Relaxed surfaces of CaAlCu2 (R-3m)

Miller indices refer to the conventional cell with roughly a = 5.5 Å, c = 24.6 Å. A slab's termination, or an adsorbate's site, needn't be the most stable one. Unless it was free, the lattice is the bulk crystal's, which may come from another functional.

A (10-11) slab (12 Al, 12 Ca and 24 Cu atoms), relaxed in RPBE:
48
Lattice="8.9325 0 0 3.3582 10.4265 0 0 0 24.341" pbc="T T F"
Ca 0.021 0.002 7.732
Ca 5.298 1.18 7.982
Ca 7.406 6.23 8.065
Cu 7.861 2.98 8.17
Cu 9.653 8.638 8.172
Al 1.235 2.632 9.041
Al 2.806 7.591 9.048
Cu 5.189 8.351 9.535
Cu 2.676 0.608 9.571
Cu 3.619 3.153 9.645
Cu 4.477 5.777 9.589
Al 7.721 9.015 9.731
Al 6.096 3.791 9.773
Cu 8.631 4.379 10.25
Cu 9.476 7.04 10.226
Cu 7.866 1.741 10.328
Al 2.12 5.081 10.283
Cu 10.412 9.654 10.302
Al 3.913 10.239 10.774
Ca 4.999 1.26 11.505
Ca 6.696 6.479 11.474
Cu 6.152 9.523 11.745
Cu 4.325 4.365 11.85
Ca 1.705 2.483 12.176
Ca 3.332 7.403 12.165
Cu 9.645 5.52 12.491
Cu 7.818 0.362 12.596
Ca 8.971 8.625 12.836
Ca 7.274 3.407 12.867
Al 4.482 10.073 13.567
Cu 3.558 0.231 14.039
Cu 6.104 8.145 14.013
Cu 4.494 2.846 14.115
Al 2.918 4.805 14.058
Cu 5.338 5.507 14.091
Al 6.249 0.871 14.61
Al 7.874 6.094 14.568
Cu 10.35 6.733 14.696
Cu 8.781 1.535 14.806
Cu 9.493 4.108 14.752
Cu 11.294 9.278 14.77
Al 2.232 2.295 15.293
Al 3.803 7.254 15.3
Cu 4.317 1.247 16.169
Cu 6.109 6.905 16.171
Ca 6.564 3.656 16.276
Ca 8.672 8.705 16.359
Ca 5.016 9.884 16.609

A (10-11) slab with Cl added as an adsorbate (12 Al, 12 Ca, 1 Cl and 24 Cu atoms), relaxed in RPBE with the first 25 atoms held:
49
Lattice="8.9325 0 0 3.3582 10.4265 0 0 0 24.341" pbc="T T F"
Ca 0.021 0.002 6.482
Ca 5.298 1.18 6.732
Ca 7.406 6.23 6.815
Cu 7.861 2.98 6.92
Cu 9.653 8.638 6.922
Al 1.235 2.632 7.791
Al 2.806 7.591 7.798
Cu 2.676 0.608 8.321
Cu 4.477 5.777 8.339
Cu 5.189 8.351 8.285
Cu 3.619 3.153 8.395
Al 6.096 3.791 8.523
Al 7.721 9.015 8.481
Cu 8.631 4.379 9
Al 2.12 5.081 9.033
Cu 9.476 7.04 8.976
Cu 7.866 1.741 9.078
Cu 10.412 9.654 9.052
Al 3.913 10.239 9.524
Ca 6.696 6.479 10.224
Ca 4.999 1.26 10.255
Cu 6.152 9.523 10.495
Cu 4.325 4.365 10.6
Ca 1.705 2.483 10.926
Ca 3.332 7.403 10.915
Cu 9.64 5.533 11.233
Cu 7.83 0.356 11.351
Ca 7.281 3.402 11.609
Ca 8.963 8.633 11.62
Al 4.497 10.06 12.354
Cu 3.566 0.238 12.836
Cu 4.497 2.885 12.826
Al 2.893 4.817 12.767
Cu 5.321 5.496 12.809
Cu 6.122 8.15 12.8
Al 7.888 6.106 13.321
Al 6.244 0.873 13.356
Cu 9.493 4.107 13.494
Cu 10.357 6.748 13.462
Cu 11.283 9.303 13.54
Cu 8.774 1.531 13.561
Al 2.215 2.288 14.033
Al 3.808 7.316 14.04
Cu 4.368 1.416 14.87
Cu 6.068 6.767 14.866
Ca 6.635 3.638 15.048
Ca 8.668 8.719 15.265
Ca 5.15 9.863 15.514
Cl 7.041 9.268 17.367
